Relaxed structures from a DFT study of the N-terminated rock-salt TiN(111) / L12 Al3Sc(111) junction

They can include metastable forms and reference structures, such as a clean host or a free molecule. Learned potentials proposed many of the starting structures, and made any amorphous part.

The stack (15 Al, 20 N, 5 Sc and 16 Ti atoms), relaxed in r2SCAN under constraints:
56
Lattice="5.8823 0 0 -2.9411 5.0942 0 0 0 34" pbc="T T F"
N 0 0 6.5
N 2.941 0 6.5
N -1.471 2.547 6.5
N 1.471 2.547 6.5
Ti 1.471 0.849 7.736
Ti 4.412 0.849 7.736
Ti 0 3.396 7.736
Ti 2.941 3.396 7.736
N 0 1.698 8.971
N 2.941 1.698 8.971
N -1.471 4.245 8.971
N 1.471 4.245 8.971
Ti 0 0 10.207
Ti 2.941 0 10.207
Ti -1.471 2.547 10.207
Ti 1.471 2.547 10.207
N 1.47 0.849 11.443
N 4.412 0.849 11.442
N 0 3.396 11.442
N 2.941 3.396 11.443
Ti 0 1.698 12.7
Ti 2.942 1.694 12.691
Ti -1.466 4.247 12.691
Ti 1.467 4.248 12.691
N 0 0.008 13.915
N 2.941 0.001 13.927
N -1.464 2.544 13.915
N 1.465 2.543 13.915
Ti 1.482 0.841 15.119
Ti 4.399 0.842 15.119
Ti 0 3.41 15.119
Ti 2.941 3.396 15.088
N 2.942 1.736 16.415
N -1.504 4.226 16.415
N 1.504 4.226 16.414
N 0.001 1.698 16.556
Al 1.518 2.574 17.54
Al 4.365 2.573 17.541
Al 2.941 5.04 17.541
Sc 0.001 5.093 17.713
Al 1.455 0.859 19.985
Al 4.426 0.858 19.986
Al 0 3.379 19.986
Sc 2.942 3.397 19.976
Sc -0.001 1.7 22.32
Al 2.941 1.699 22.35
Al 1.47 4.248 22.35
Al -1.47 4.248 22.35
Al -0.002 0.004 24.706
Sc 2.94 0.004 24.706
Al -1.472 2.551 24.706
Al 1.469 2.551 24.706
Al 1.469 0.853 27.049
Al 4.41 0.853 27.049
Al -0.002 3.4 27.049
Sc 2.94 3.4 27.049

The stack (15 Al, 20 N, 5 Sc and 16 Ti atoms), relaxed in r2SCAN under constraints:
56
Lattice="5.8823 0 0 -2.9411 5.0942 0 0 0 34" pbc="T T F"
N 0 0 6.5
N 2.941 0 6.5
N -1.471 2.547 6.5
N 1.471 2.547 6.5
Ti 1.471 0.849 7.736
Ti 4.412 0.849 7.736
Ti 0 3.396 7.736
Ti 2.941 3.396 7.736
N 0 1.698 8.971
N 2.941 1.698 8.971
N -1.471 4.245 8.971
N 1.471 4.245 8.971
Ti 0 0 10.207
Ti 2.941 0 10.207
Ti -1.471 2.547 10.207
Ti 1.471 2.547 10.207
N 1.47 0.849 11.443
N 4.412 0.849 11.442
N 0.001 3.396 11.443
N 2.94 3.397 11.443
Ti -0.004 1.701 12.69
Ti 2.945 1.7 12.69
Ti -1.47 4.241 12.69
Ti 1.471 4.245 12.701
N -1.47 2.548 13.927
N 1.471 2.555 13.915
N 0.006 5.09 13.915
N 2.935 5.09 13.915
Ti 1.471 0.849 15.083
Ti 4.411 0.865 15.122
Ti -0.014 3.388 15.122
Ti 2.954 3.387 15.121
N 0.031 1.681 16.411
N 2.911 1.68 16.411
N -1.47 4.28 16.411
N 1.471 4.245 16.563
Al 0.048 0.027 17.532
Al 2.894 0.027 17.534
Al 1.471 2.492 17.533
Sc -1.47 2.546 17.732
Sc 1.469 0.849 19.945
Al 4.412 0.738 19.951
Al 0.098 3.452 19.951
Al 2.845 3.451 19.951
Sc -1.47 2.547 22.248
Al 1.471 2.55 22.287
Al 0.003 5.091 22.287
Al 2.937 5.091 22.287
Al 0.001 1.696 24.638
Al 2.942 1.696 24.638
Al -1.469 4.243 24.638
Sc 1.472 4.243 24.638
Sc 1.472 0.847 26.981
Al 4.413 0.847 26.981
Al 0.001 3.394 26.981
Al 2.942 3.394 26.981

The stack (15 Al, 20 N, 5 Sc and 16 Ti atoms), relaxed in r2SCAN under constraints:
56
Lattice="5.8823 0 0 -2.9411 5.0942 0 0 0 34" pbc="T T F"
N 0 0 6.5
N 2.941 0 6.5
N -1.471 2.547 6.5
N 1.471 2.547 6.5
Ti 1.471 0.849 7.736
Ti 4.412 0.849 7.736
Ti 0 3.396 7.736
Ti 2.941 3.396 7.736
N 0 1.698 8.971
N 2.941 1.698 8.971
N -1.471 4.245 8.971
N 1.471 4.245 8.971
Ti 0 0 10.207
Ti 2.941 0 10.207
Ti -1.471 2.547 10.207
Ti 1.471 2.547 10.207
N 1.471 0.849 11.441
N 4.411 0.85 11.442
N 0 3.396 11.447
N 2.941 3.395 11.442
Ti 0.001 1.686 12.69
Ti 2.941 1.698 12.699
Ti -1.481 4.252 12.69
Ti 1.481 4.251 12.69
N 0 0 13.919
N 2.941 0.003 13.915
N 1.473 2.546 13.916
N 4.41 2.546 13.916
Ti 1.451 0.838 15.114
Ti 4.43 0.838 15.113
Ti 0 3.396 15.107
Ti 2.941 3.417 15.113
N 2.942 1.698 16.387
N 0 1.758 16.473
N -1.418 4.214 16.47
N 1.418 4.214 16.471
Al 2.94 0.033 17.52
Al 1.501 2.527 17.521
Al 4.381 2.528 17.52
Sc 2.94 5.091 17.77
Sc 2.938 1.689 19.954
Al -0.003 1.722 20.066
Al -1.443 4.217 20.06
Al 1.439 4.218 20.063
Al 1.472 0.84 22.385
Al 4.403 0.84 22.384
Sc -0.003 3.385 22.392
Al 2.937 3.381 22.384
Al 1.468 2.534 24.751
Al 4.409 2.534 24.751
Al -0.003 5.081 24.751
Sc 2.939 5.081 24.751
Al -0.003 1.685 27.094
Sc 2.939 1.685 27.094
Al -1.473 4.232 27.094
Al 1.468 4.232 27.094

The stack (15 Al, 20 N, 5 Sc and 16 Ti atoms), relaxed in r2SCAN under constraints:
56
Lattice="5.8823 0 0 -2.9411 5.0942 0 0 0 34" pbc="T T F"
N 0 0 6.5
N 2.941 0 6.5
N -1.471 2.547 6.5
N 1.471 2.547 6.5
Ti 1.471 0.849 7.736
Ti 4.412 0.849 7.736
Ti 0 3.396 7.736
Ti 2.941 3.396 7.736
N 0 1.698 8.971
N 2.941 1.698 8.971
N -1.471 4.245 8.971
N 1.471 4.245 8.971
Ti 0 0 10.207
Ti 2.941 0 10.207
Ti -1.471 2.547 10.207
Ti 1.471 2.547 10.207
N 1.472 0.85 11.442
N 4.41 0.85 11.443
N 0 3.396 11.448
N 2.941 3.395 11.443
Ti 0.001 1.686 12.69
Ti 2.941 1.698 12.701
Ti -1.48 4.251 12.691
Ti 1.481 4.25 12.691
N 0 0 13.92
N 2.942 0.003 13.917
N 1.473 2.545 13.917
N 4.409 2.545 13.918
Ti 1.45 0.837 15.119
Ti 4.433 0.836 15.118
Ti 0 3.396 15.104
Ti 2.941 3.42 15.117
N 2.942 1.698 16.382
N 0 1.759 16.478
N -1.417 4.213 16.476
N 1.417 4.214 16.477
Al 2.94 0.04 17.511
Al 1.507 2.524 17.513
Al 4.376 2.525 17.512
Sc 2.941 5.091 17.799
Sc 2.94 1.69 19.917
Al -0.002 1.817 20.018
Al -1.361 4.173 20.015
Al 1.357 4.172 20.015
Al 1.467 2.539 22.306
Al 4.412 2.539 22.306
Al -0.001 5.083 22.305
Sc 2.939 5.084 22.275
Al 1.468 0.842 24.662
Al 4.409 0.842 24.662
Sc -0.003 3.389 24.662
Al 2.938 3.389 24.662
Al -0.003 1.691 27.005
Sc 2.938 1.691 27.005
Al -1.473 4.238 27.005
Al 1.468 4.238 27.005

One of the parted halves (20 N and 16 Ti atoms), relaxed in r2SCAN with the first 16 atoms held:
36
Lattice="5.8823 0 0 -2.9411 5.0942 0 0 0 34" pbc="T T F"
N 0 0 6.5
N 2.941 0 6.5
N -1.471 2.547 6.5
N 1.471 2.547 6.5
Ti 1.471 0.849 7.736
Ti 4.412 0.849 7.736
Ti 0 3.396 7.736
Ti 2.941 3.396 7.736
N 0 1.698 8.971
N 2.941 1.698 8.971
N -1.471 4.245 8.971
N 1.471 4.245 8.971
Ti 0 0 10.207
Ti 2.941 0 10.207
Ti -1.471 2.547 10.207
Ti 1.471 2.547 10.207
N 1.471 0.849 11.443
N 4.412 0.849 11.443
N 0 3.396 11.443
N 2.941 3.396 11.443
Ti 0.001 1.698 12.691
Ti 2.942 1.698 12.692
Ti -1.47 4.245 12.692
Ti 1.472 4.245 12.693
N 2.941 0 13.834
N 1.47 2.547 13.834
N 4.411 2.547 13.834
N 2.941 5.093 13.834
Ti 1.47 0.849 15.372
Ti 4.411 0.849 15.373
Ti 0 3.396 15.372
Ti 2.94 3.396 15.372
N -0.001 1.698 16.164
N 2.941 1.698 16.165
N -1.471 4.245 16.164
N 1.47 4.245 16.165

One of the parted halves (15 Al and 5 Sc atoms), relaxed in r2SCAN with the first 8 atoms held:
20
Lattice="5.8823 0 0 -2.9411 5.0942 0 0 0 34" pbc="T T F"
Al -0.002 0.004 24.706
Sc 2.94 0.004 24.706
Al -1.472 2.551 24.706
Al 1.469 2.551 24.706
Al 1.469 0.853 27.049
Al 4.41 0.853 27.049
Al -0.002 3.4 27.049
Sc 2.94 3.4 27.049
Al 0.002 0.046 17.542
Al -1.43 2.529 17.537
Al 1.428 2.526 17.54
Sc 2.941 0.002 17.688
Al 1.44 0.867 19.963
Al 4.436 0.867 19.966
Al -0.003 3.365 19.967
Sc 2.938 3.398 20.004
Sc -0.002 1.701 22.342
Al 2.939 1.696 22.345
Al -1.469 4.25 22.344
Al 1.465 4.25 22.345
